Relaxed crystal structures

BaZnTe2O7 (Ama2), relaxed in r2SCAN:
{"group": "Ama2", "cell": {"a": 5.56, "b": 15.402, "c": 7.323}, "sites": [["Ba", "4b", 0.25, 0.2105, 0], ["Zn", "4b", 0.25, 0.1152, 0.4838], ["Te", "4b", 0.25, 0.4223, 0.7385], ["Te", "4b", 0.25, 0.4266, 0.2547], ["O", "4a", 0, 0, 0.1286], ["O", "4b", 0.25, 0.3654, 0.4984], ["O", "4b", 0.25, 0.4841, 0.9669], ["O", "8c", 0.0059, 0.1443, 0.6894], ["O", "8c", 0.0061, 0.3442, 0.8092]]}

Sr2ZnTeO6 (C2/m), relaxed in r2SCAN:
{"group": "I2/m", "cell": {"a": 5.671, "b": 5.612, "c": 7.9, "beta": 90.19}, "sites": [["Sr", "4i", 0.5028, 0, 0.2501], ["Zn", "2a", 0, 0, 0], ["Te", "2c", 0, 0, 0.5], ["O", "4i", 0.0566, 0, 0.2598], ["O", "8j", 0.262, 0.2588, -0.03]]}
